Relaxed point defects in Y16Pt7Ge8 (Pm)

Each is one defect in a periodic cell, named by the atoms that it adds and removes. Nearby atoms may have rearranged, and its site needn't be the most stable one. Unless it was free, the lattice is the bulk crystal's, which may come from another functional.

One interstitial H atom (Ge16HPt14Y32, net moment 1 μB), relaxed in r2SCAN with the lattice free:
63
Lattice="11.5983 0.0137 0.0101 -8.927 -8.6015 -7.3416 -8.9066 8.5745 -7.3344" pbc="T T T"
Pt -8.969 0.014 -12.555
H -13.674 0.811 -12.166
Y -6.153 0.004 -11.452
Y -11.772 0.067 -11.38
Y -8.981 -2.132 -10.575
Y -3.152 2.137 -10.605
Y -8.956 2.171 -10.571
Y -3.236 -2.223 -10.5
Pt -6.167 -2.135 -9.464
Pt -0.373 -2.116 -9.487
Pt -6.135 2.148 -9.481
Pt -0.305 2.183 -9.416
Ge -10.273 -4.272 -8.878
Ge -4.441 0.009 -8.863
Ge -10.237 4.317 -8.857
Ge -4.419 4.274 -8.874
Ge -4.458 -4.302 -8.81
Ge -10.227 0.011 -8.814
Y -7.401 -4.277 -7.936
Y -1.579 -4.27 -7.935
Y -7.371 0.019 -7.924
Y -1.585 0.015 -7.946
Y -7.38 4.299 -7.946
Y -1.558 4.309 -7.941
Y -4.643 -2.175 -6.76
Y -4.635 2.201 -6.771
Y -4.629 6.349 -6.811
Y -4.659 -6.439 -6.682
Y 1.152 -6.394 -6.728
Y 1.162 -2.136 -6.719
Y 1.171 2.192 -6.707
Y 1.168 6.447 -6.708
Ge -1.762 -6.408 -5.838
Ge 4.019 -6.411 -5.823
Ge -1.786 -2.121 -5.824
Ge 4.057 -2.109 -5.802
Ge -1.778 2.167 -5.83
Ge 4.063 2.174 -5.802
Ge -1.807 6.483 -5.82
Ge 4.092 6.482 -5.787
Pt -5.875 -4.267 -5.206
Pt -0.09 -4.263 -5.211
Pt -0.049 0.028 -5.21
Pt -5.866 4.298 -5.205
Pt -0.092 4.322 -5.199
Y -3.031 -4.268 -4.098
Y 2.769 -4.273 -4.119
Y 2.779 0.035 -4.106
Y -3.045 4.311 -4.11
Y 2.764 4.315 -4.099
Y -2.842 0.025 -4.031
Y 5.708 -2.165 -3.191
Y -0.045 -2.132 -3.238
Y -0.05 2.177 -3.226
Y 5.699 2.222 -3.18
Pt 2.764 -2.125 -2.142
Pt 8.567 -2.111 -2.117
Pt 2.76 2.165 -2.11
Pt 8.566 2.187 -2.118
Ge -1.315 0.018 -1.479
Ge 4.457 0.024 -1.478
Y 1.533 0.013 -0.59
Y 7.323 0.037 -0.622
